Relaxed surfaces of ZnBe2S2Se (Cmc21)

Miller indices refer to the conventional cell with roughly a = 10.8 Å, b = 6.3 Å, c = 5.9 Å. A slab's termination, or an adsorbate's site, needn't be the most stable one. Unless it was free, the lattice is the bulk crystal's, which may come from another functional.

A (100) slab (8 Be, 8 S, 4 Se and 4 Zn atoms), relaxed in r2SCAN+rVV10 with the first 8 atoms held:
24
Lattice="5.9076 0 0 0 6.2358 0 0 0 22.9139" pbc="T T F"
Se 2.406 1.903 10.493
Zn 5.897 1.962 10.493
Zn 2.943 4.274 10.493
Se 5.36 4.333 10.493
Be 3.047 0.978 12.421
Be 0.093 5.258 12.421
S 5.178 0.962 12.472
S 2.224 5.273 12.472
S 2.208 2.149 6.97
S 5.161 4.087 6.97
Be 0.24 2.382 7.38
Be 3.194 3.854 7.38
Be 3.027 1.007 8.507
S 5.174 0.951 8.487
Be 0.073 5.229 8.507
S 2.22 5.285 8.487
S 2.231 2.147 13.968
S 5.184 4.089 13.968
Be 0.077 2.121 14.095
Be 3.031 4.115 14.095
Zn 3.22 0.818 15.57
Zn 0.266 5.418 15.57
Se 5.44 1.36 16.124
Se 2.486 4.876 16.124

A (110) slab (8 Be, 8 S, 4 Se and 4 Zn atoms), relaxed in r2SCAN+rVV10:
24
Lattice="5.9076 0 0 0 6.28 0 0 0 22.9895" pbc="T T F"
S 5.13 0.365 6.929
Se 2.443 2.69 6.929
Be 3.226 0.752 7.423
Zn 0.18 2.332 7.454
S 2.182 5.734 8.619
Be 0.027 5.77 8.626
Be 3.003 3.774 8.799
S 5.146 3.832 8.937
Se 5.318 0.693 10.446
Zn 2.894 0.659 10.506
Be 0.051 2.837 10.626
S 2.187 2.882 10.569
Be 3.005 3.619 12.364
S 5.141 3.574 12.421
Se 2.364 5.762 12.544
Zn 5.847 5.797 12.483
S 2.192 2.624 14.053
Be 0.049 2.682 14.19
Be 2.981 0.686 14.363
S 5.136 0.722 14.37
Zn 3.134 4.124 15.536
Be 0.272 5.704 15.566
Se 5.396 3.766 16.061
S 2.176 6.09 16.06

A (310) slab (16 Be, 16 S, 8 Se and 8 Zn atoms), relaxed in r2SCAN+rVV10:
48
Lattice="5.9076 0 0 0 10.8263 0 0 0 24.6096" pbc="T T F"
Se 5.474 6.557 6.748
S 5.174 2.618 6.911
S 5.16 10.014 7.196
Zn 3.278 6.503 7.449
Be 3.307 2.611 7.506
Be 3.237 10.044 7.653
S 2.192 0.954 7.931
Be 5.898 0.976 7.946
Zn 5.795 4.527 8.037
Be 0.004 8.291 8.085
Se 2.345 4.431 8.188
S 2.196 8.367 8.214
Se 5.33 1.145 10.136
S 5.145 8.057 10.084
Zn 2.915 1.088 10.208
Be 3.02 8.112 10.176
S 5.146 4.622 10.344
Be 3.019 4.608 10.351
Be 0.047 6.407 11.098
S 2.185 6.404 11.076
Be 0.044 2.925 11.306
Zn 5.843 9.917 11.305
S 2.182 2.959 11.364
Se 2.36 9.869 11.371
S 5.135 2.683 13.246
Se 5.314 6.6 13.238
Be 2.998 2.717 13.304
Zn 2.89 6.552 13.304
Be 3 10.062 13.512
S 5.139 10.065 13.534
Be 0.065 1.034 14.258
S 2.192 1.021 14.265
Zn 5.868 4.554 14.401
Be 0.066 8.357 14.433
Se 2.376 4.498 14.474
S 2.192 8.412 14.525
Se 5.298 1.212 16.422
S 5.15 8.102 16.396
Be 2.958 8.177 16.525
Zn 2.841 1.115 16.572
Be 2.944 4.666 16.664
S 5.146 4.688 16.679
Be 0.283 6.425 16.956
Be 0.353 3.032 17.104
Zn 0.325 9.966 17.16
S 2.206 6.455 17.414
S 2.22 3.025 17.699
Se 2.52 9.912 17.862

A (010) slab (16 Be, 16 S, 8 Se and 8 Zn atoms), relaxed in r2SCAN+rVV10:
48
Lattice="5.9076 0 0 0 10.9025 0 0 0 24.4869" pbc="T T F"
S 2.223 1.981 6.909
S 2.223 8.921 6.909
Se 2.502 5.451 6.998
Be 0.352 1.896 7.487
Be 0.352 9.007 7.487
Zn 0.267 5.451 7.583
Zn 2.834 0 7.884
Se 5.291 0 7.871
Be 2.955 3.547 8.062
Be 2.955 7.356 8.062
S 5.152 3.478 8.159
S 5.152 7.424 8.159
Be 0.066 3.526 10.137
S 2.191 3.482 10.075
Be 0.066 7.377 10.137
S 2.191 7.42 10.075
Se 2.368 0 10.32
Zn 5.859 0 10.3
Se 5.32 5.451 11.042
Zn 2.9 5.451 11.066
Be 2.994 1.926 11.249
Be 2.994 8.977 11.249
S 5.132 1.98 11.285
S 5.132 8.923 11.285
Be 0.04 1.926 13.238
S 2.178 1.98 13.202
S 2.178 8.923 13.202
Be 0.04 8.977 13.238
Se 2.366 5.451 13.445
Zn 5.854 5.451 13.421
Zn 2.905 0 14.187
Se 5.321 0 14.167
Be 3.02 3.526 14.35
Be 3.02 7.377 14.35
S 5.145 3.482 14.412
S 5.145 7.42 14.412
S 2.199 3.478 16.328
S 2.199 7.424 16.328
Be 0.002 3.547 16.425
Be 0.002 7.356 16.425
Se 2.338 0 16.616
Zn 5.788 0 16.603
Zn 3.22 5.451 16.904
Be 3.306 1.896 17
Be 3.306 9.007 17
Se 5.456 5.451 17.489
S 5.177 1.981 17.578
S 5.177 8.921 17.578
